Relaxed crystal structures

CsGaGe28P4 (F-43m), relaxed in HSE06:
{"group": "F-43m", "cell": {"a": 15.113}, "sites": [["Cs", "4b", 0.5, 0.5, 0.5], ["Ga", "4d", 0.75, 0.75, 0.75], ["P", "16e", 0.0853, 0.0853, 0.0853], ["Ge", "16e", 0.6576, 0.6576, 0.6576], ["Ge", "48h", 0.0598, 0.0598, 0.2369], ["Ge", "48h", 0.6927, 0.6927, 0.5043]]}

Ge (Fd-3m), no spin, relaxed in HSE06:
{"group": "Fd-3m", "origin": 2, "cell": {"a": 15.282}, "sites": [["Ge", "8a", 0.125, 0.125, 0.125], ["Ge", "32e", 0.217, 0.217, 0.217], ["Ge", "96g", 0.1826, 0.1826, 0.3702]]}

CsGaSn24Ge4Sb4 (F-43m), relaxed in HSE06:
{"group": "F-43m", "cell": {"a": 17.128}, "sites": [["Cs", "4b", 0.5, 0.5, 0.5], ["Ga", "4d", 0.75, 0.75, 0.75], ["Sb", "16e", 0.0781, 0.0781, 0.0781], ["Ge", "16e", 0.6644, 0.6644, 0.6644], ["Sn", "48h", 0.0587, 0.0587, 0.2417], ["Sn", "48h", 0.6918, 0.6918, 0.5134]]}

BaGe2As2 (P42mc), relaxed in HSE06:
{"group": "P4_2mc", "cell": {"a": 7.852, "c": 8.701}, "sites": [["Ba", "2a", 0, 0, 0], ["Ba", "2c", 0, 0.5, 0.025], ["Ge", "4e", 0.3348, 0.5, 0.3692], ["Ge", "4e", 0.1635, 0.5, 0.6099], ["As", "8f", 0.2467, 0.2312, 0.2573]]}

BaGe2Sb2 (P42mc), relaxed in r2SCAN:
{"group": "P4_2mc", "cell": {"a": 8.348, "c": 9.1}, "sites": [["Ba", "2a", 0, 0, 0], ["Ba", "2c", 0, 0.5, 0.0228], ["Ge", "4e", 0.3397, 0.5, 0.3744], ["Ge", "4e", 0.1566, 0.5, 0.5962], ["Sb", "8f", 0.2464, 0.2284, 0.2561]]}

BaSnGeAs2 (P42mc), relaxed in HSE06:
{"group": "P4_2mc", "cell": {"a": 8.089, "c": 8.948}, "sites": [["Ba", "2a", 0, 0, 0], ["Ba", "2c", 0, 0.5, 0.0248], ["Sn", "4e", 0.3219, 0.5, 0.3787], ["Ge", "4e", 0.1557, 0.5, 0.6322], ["As", "8f", 0.2412, 0.2189, 0.2594]]}

BaSnGeSbAs (P42), relaxed in HSE06:
{"group": "P4_2", "cell": {"a": 8.336, "c": 9.14}, "sites": [["Ba", "2a", 0, 0, 0], ["Ba", "2c", 0, 0.5, 0.0147], ["Sn", "4d", 0.3252, 0.4865, 0.3785], ["Ge", "4d", 0.1526, 0.5029, 0.6237], ["As", "4d", 0.2502, 0.2137, 0.257], ["Sb", "4d", 0.2321, 0.7767, 0.2564]]}

RbSnGeSbTe (P42), relaxed in HSE06:
{"group": "P4_2", "cell": {"a": 8.629, "c": 9.703}, "sites": [["Rb", "2a", 0, 0, 0], ["Rb", "2c", 0, 0.5, 0.0212], ["Sn", "4d", 0.3302, 0.5133, 0.3874], ["Ge", "4d", 0.1515, 0.487, 0.6175], ["Te", "4d", 0.2568, 0.2335, 0.2493], ["Sb", "4d", 0.2377, 0.7805, 0.2556]]}

BaSrSn2Ge2Sb2As2 (P42), relaxed in HSE06:
{"group": "P4_2", "cell": {"a": 8.25, "c": 9.017}, "sites": [["Sr", "2a", 0, 0, 0], ["Ba", "2c", 0, 0.5, 0.0164], ["Sn", "4d", 0.3234, 0.4872, 0.3751], ["Ge", "4d", 0.1528, 0.5025, 0.6245], ["As", "4d", 0.2445, 0.2114, 0.2555], ["Sb", "4d", 0.2253, 0.7833, 0.2574]]}

BaSnGeSbAs (P42), relaxed in HSE06:
{"group": "P4_2", "cell": {"a": 8.289, "c": 9.239}, "sites": [["Ba", "2a", 0, 0, 0], ["Ba", "2c", 0, 0.5, 0.01], ["Ge", "4d", 0.3437, 0.488, 0.3482], ["Sn", "4d", 0.173, 0.502, 0.5905], ["As", "4d", 0.2462, 0.2336, 0.2507], ["Sb", "4d", 0.2275, 0.7639, 0.254]]}

BaSnGeSbAs (Pmm2), relaxed in HSE06:
{"group": "Pmm2", "cell": {"a": 8.372, "b": 8.257, "c": 9.148}, "sites": [["Ba", "1a", 0, 0, 0.028], ["Ba", "1a", 0, 0, 0.4859], ["Ba", "1b", 0, 0.5, 0.0376], ["Ba", "1c", 0.5, 0, 0.5165], ["Sn", "2f", 0.3258, 0.5, 0.3828], ["Sn", "2h", 0.5, 0.3237, 0.8899], ["Ge", "2f", 0.1504, 0.5, 0.6255], ["Ge", "2h", 0.5, 0.1553, 0.1373], ["As", "4i", 0.2501, 0.2217, 0.2646], ["Sb", "4i", 0.2142, 0.2298, 0.764]]}

BaSnGeSbAs (R3m), relaxed in HSE06:
{"group": "R3m", "cell": {"a": 4.309, "c": 27.792}, "sites": [["Ba", "3a", 0, 0, 0], ["As", "3a", 0, 0, 0.4083], ["Sn", "3a", 0, 0, 0.7904], ["Sb", "3a", 0, 0, 0.5776], ["Ge", "3a", 0, 0, 0.1992]]}

BaSnGeSbAs (Pm), relaxed in HSE06:
{"group": "Pm", "cell": {"a": 8.304, "b": 8.323, "c": 9.128, "beta": 90.25}, "sites": [["Ba", "1a", 0, 0, 0], ["Ba", "1a", 0.0351, 0, 0.4995], ["Ba", "1a", 0.4861, 0, 0.0188], ["Ba", "1b", 0.9969, 0.5, 0.5213], ["Sn", "1b", 0.3157, 0.5, 0.8803], ["Sn", "1b", 0.6663, 0.5, 0.8805], ["Sn", "2c", 0.4759, 0.3245, 0.3796], ["Ge", "1b", 0.1424, 0.5, 0.1251], ["Ge", "1b", 0.8374, 0.5, 0.1267], ["Ge", "2c", 0.471, 0.1533, 0.6262], ["Sb", "2c", 0.752, 0.2126, 0.7502], ["Sb", "2c", 0.7709, 0.2304, 0.2638], ["As", "2c", 0.2047, 0.2496, 0.2535], ["As", "2c", 0.2306, 0.2249, 0.7645]]}
